Relaxed structures from a DFT study of the aqueous cleavage of the B-O bond of B(OH)2-OSi(OH)3 (a cluster model of borosilicate glass) by H3PO4 with H3O⁺; 3 further explicit waters, its parts already together

They can include metastable forms and fragments. Learned potentials proposed many of the starting structures.

The reactants' complex (1 B, 17 H, 14 O, 1 P and 1 Si atoms, charge +1, singlet), relaxed in B3LYP-D4 in a continuum of water:
34
pbc="F F F"
O -0.823 1.989 1.348
Si -0.098 0.831 2.267
O -0.306 1.093 3.857
O -0.688 -0.583 1.716
O 1.503 0.732 2.041
B 2.554 1.381 1.45
O 3.66 0.608 1.161
O 2.463 2.719 1.207
O 1.624 -1.993 -2.38
P 1.633 -1.182 -1.053
O 0.555 -1.894 -0.165
O 3.065 -1.481 -0.477
O 1.408 0.292 -1.18
O -0.798 1.462 -1.273
O -3.131 -1.06 0.81
O -2.393 -0.483 -1.773
O -0.771 -2.222 -3.272
H -0.735 2.927 1.584
H -1.2 1.177 4.224
H -1.646 -0.71 1.463
H 4.408 1.099 0.785
H 3.236 3.116 0.779
H 0.683 -2.096 -2.786
H 0.117 -1.365 0.572
H 3.379 -0.782 0.161
H -1.489 0.731 -1.482
H 0.128 0.981 -1.285
H -0.927 1.743 -0.322
H -3.852 -0.487 1.118
H -3.422 -1.966 1.01
H -2.724 -0.773 -0.886
H -3.182 -0.245 -2.285
H -0.875 -1.931 -4.192
H -1.357 -1.63 -2.743

The products' complex (1 B, 17 H, 14 O, 1 P and 1 Si atoms, charge +1, singlet), relaxed in B3LYP-D4 in a continuum of water:
34
pbc="F F F"
O 0.739 -2.22 -0.036
Si 0.445 -1.929 -1.639
O -1.136 -1.697 -1.85
O 0.958 -3.173 -2.559
O 1.277 -0.603 -2.127
B 1.985 0.547 1.102
O 2.197 1.719 0.454
O 2.785 -0.548 0.912
O -0.384 1.485 3.798
P -0.407 1.168 2.243
O -0.376 2.425 1.422
O -1.557 0.212 2.035
O 0.938 0.34 1.993
O -1.399 2.414 -0.934
O -1.102 -2.219 1.76
O -2.568 0.139 -0.497
O 0.449 1.963 -2.608
H 1.56 -1.846 0.355
H -1.654 -1.032 -1.326
H 0.717 -4.081 -2.321
H 1.491 2.367 0.643
H 3.512 -0.399 0.288
H 0.258 2.165 4.069
H -0.964 2.481 -0.01
H -1.296 -1.194 1.935
H 2.247 -0.619 -2.141
H -0.648 2.242 -1.631
H -1.95 1.563 -0.88
H -0.359 -2.266 1.058
H -0.765 -2.617 2.583
H -3.532 0.041 -0.55
H -2.332 0.126 0.464
H 0.134 2.019 -3.524
H 0.738 1.027 -2.481

An intermediate (1 B, 17 H, 14 O, 1 P and 1 Si atoms, charge +1, singlet), relaxed in B3LYP-D4 in a continuum of water:
34
pbc="F F F"
O 3.536 2.31 -0.215
Si 2.373 1.166 -0.189
O 3.069 -0.289 -0.489
O 1.769 1.206 1.346
O 1.217 1.535 -1.265
B -0.035 0.866 -1.493
O -1.127 1.61 -0.88
O -0.34 0.685 -2.92
O -0.017 -2.932 -0.66
P -0.819 -1.609 -0.301
O -2.216 -1.588 -0.827
O -0.873 -1.529 1.271
O 0.122 -0.53 -0.848
O 1.415 -1.221 2.51
O -2.494 -0.529 -3.123
O -0.677 2.173 1.534
O -2.155 0.482 2.757
H 3.925 2.561 -1.067
H 2.454 -1.008 -0.708
H 1.72 0.344 1.832
H -2.008 1.256 -1.073
H -1.559 0.003 -3.141
H -0.422 -3.756 -0.337
H 2.097 -1.876 2.283
H 0.018 -1.468 1.743
H -0.946 1.986 0.543
H 0.376 0.228 -3.388
H 1.341 -1.247 3.478
H -2.491 -1.193 -3.836
H -2.47 -1.03 -2.219
H -1.247 1.532 2.102
H 0.278 1.852 1.58
H -1.965 0.342 3.698
H -1.851 -0.332 2.302

An intermediate (1 B, 17 H, 14 O, 1 P and 1 Si atoms, charge +1, singlet), relaxed in B3LYP-D4 in a continuum of water:
34
pbc="F F F"
O 0.817 -2.568 0.525
Si 0.559 -1.913 -0.951
O -0.957 -2.188 -1.418
O 1.64 -2.419 -2.05
O 0.792 -0.251 -0.836
B 1.781 0.477 0.227
O 2.205 1.704 -0.388
O 2.772 -0.478 0.563
O -0.269 1.491 3.428
P -0.393 1.31 1.86
O -0.781 2.621 1.274
O -1.496 0.239 1.578
O 0.978 0.745 1.421
O 0.228 3.218 -0.967
O -1.113 -2.109 2.427
O -2.678 -0.185 -0.896
O -0.806 1.187 -2.247
H 1.665 -2.315 0.936
H -1.68 -1.538 -1.211
H 1.806 -3.367 -2.174
H 2.858 1.575 -1.093
H 3.494 -0.521 -0.08
H -0.006 0.698 3.93
H -0.267 2.6 -1.587
H -1.359 -0.725 1.947
H 0.217 0.355 -1.434
H -0.248 3.087 -0.059
H 1.109 2.714 -0.805
H -1.888 -2.681 2.313
H -0.439 -2.437 1.787
H -3.645 -0.239 -0.936
H -2.443 0.053 0.028
H -0.796 1.053 -3.208
H -1.657 0.807 -1.904

An intermediate (1 B, 17 H, 14 O, 1 P and 1 Si atoms, charge +1, singlet), relaxed in B3LYP-D4 in a continuum of water:
34
pbc="F F F"
O -0.624 -2.235 1.901
Si -0.861 -2.207 0.263
O -2.363 -1.726 -0.126
O -0.778 -3.71 -0.379
O 0.297 -1.201 -0.233
B 1.095 -1.005 -1.39
O 1.791 -2.157 -1.828
O 0.093 -0.567 -2.546
O 2.428 0.64 1.257
P 2.082 1.256 -0.139
O 0.882 2.156 -0.09
O 3.398 2.009 -0.582
O 2.018 0.155 -1.217
O -1.077 1.635 -1.891
O -0.915 1.882 1.716
O 0.45 0.021 2.876
O -2.735 0.951 0.142
H -1.258 -2.716 2.455
H -2.588 -0.771 -0.003
H 0.042 -4.214 -0.276
H 2.485 -1.956 -2.471
H 0.509 -0.501 -3.422
H 1.671 0.39 1.877
H -0.36 2 -1.314
H 3.614 2.801 -0.058
H -0.502 1.143 2.278
H -1.238 2.29 -2.589
H -0.401 0.31 -2.366
H -0.198 2.071 1.01
H -1.706 1.499 1.194
H 0.627 0.018 3.83
H 0.067 -0.865 2.642
H -2.318 1.269 -0.699
H -3.625 1.337 0.178

A reactant or product on its own (12 H, 8 O and 1 P atoms, charge +1, singlet), relaxed in B3LYP-D4 in a continuum of water:
21
pbc="F F F"
O -0.115 -2.785 -0.429
O 2.226 0.17 1.51
O 0.35 2.206 1.616
O -0.242 0.74 -1.527
P -1.564 0.466 -0.892
O -1.629 0.839 0.621
O -2.757 1.291 -1.515
O -2.034 -1.024 -1.013
O 1.64 -0.819 -0.743
H -0.046 -3.541 -1.037
H -0.19 -3.172 0.46
H 1.623 0.946 1.609
H 1.924 -0.439 0.186
H 0.15 2.562 2.498
H 3.127 0.529 1.553
H -0.875 1.41 0.987
H -2.898 1.169 -2.471
H -1.343 -1.719 -0.793
H 0.597 2.978 1.079
H 0.956 -0.155 -1.117
H 1.101 -1.651 -0.582
